Relaxed crystal structures

AgReF6 (R-3), relaxed in r2SCAN:
{"group": "R-3", "cell": {"a": 5.201, "c": 15.827}, "sites": [["Ag", "3a", 0, 0, 0], ["Re", "3b", 0, 0, 0.5], ["F", "18f", 0.0171, 0.3004, 0.4284]]}

AgF2 (Pbca), relaxed in r2SCAN:
{"group": "Pbca", "cell": {"a": 5.622, "b": 5.782, "c": 5.145}, "sites": [["Ag", "4a", 0, 0, 0], ["F", "8c", 0.1978, 0.13, 0.3128]]}

CsAgF3 (I4/mcm), relaxed in HSE06:
{"group": "I4/mcm", "cell": {"a": 6.625, "c": 8.586}, "sites": [["Cs", "4a", 0, 0, 0.25], ["Ag", "4d", 0, 0.5, 0], ["F", "4b", 0, 0.5, 0.25], ["F", "8h", 0.2183, 0.7183, 0]]}

ReF4 (C2/m), no spin, relaxed in r2SCAN:
{"group": "C2/m", "cell": {"a": 8.091, "b": 7.851, "c": 5.467, "beta": 114}, "sites": [["Re", "4i", 0.0674, 0, 0.2246], ["F", "4i", 0.3041, 0, 0.27], ["F", "4i", 0.8514, 0, 0.2887], ["F", "8j", 0.0725, 0.2324, 0.2784]]}

AgPdF3 (Imma), relaxed in r2SCAN:
{"group": "Imma", "cell": {"a": 5.787, "b": 8.129, "c": 5.962}, "sites": [["Pd", "4a", 0, 0, 0], ["Ag", "4e", 0, 0.25, 0.5121], ["F", "4e", 0, 0.25, 0.1253], ["F", "8g", 0.25, 0.9313, 0.25]]}

Ag(BF4)F (I-4), relaxed in r2SCAN:
{"group": "I-4", "cell": {"a": 6.559, "c": 4.022}, "sites": [["Ag", "2a", 0, 0, 0], ["F", "2b", 0, 0, 0.5], ["B", "2c", 0, 0.5, 0.25], ["F", "8g", 0.0836, 0.3459, 0.05]]}

AgPdF3 (I4/mcm), relaxed in r2SCAN:
{"group": "I4/mcm", "cell": {"a": 5.761, "c": 8.467}, "sites": [["Pd", "4c", 0, 0, 0], ["Ag", "4b", 0, 0.5, 0.25], ["F", "4a", 0, 0, 0.25], ["F", "8h", 0.1645, 0.6645, 0]]}
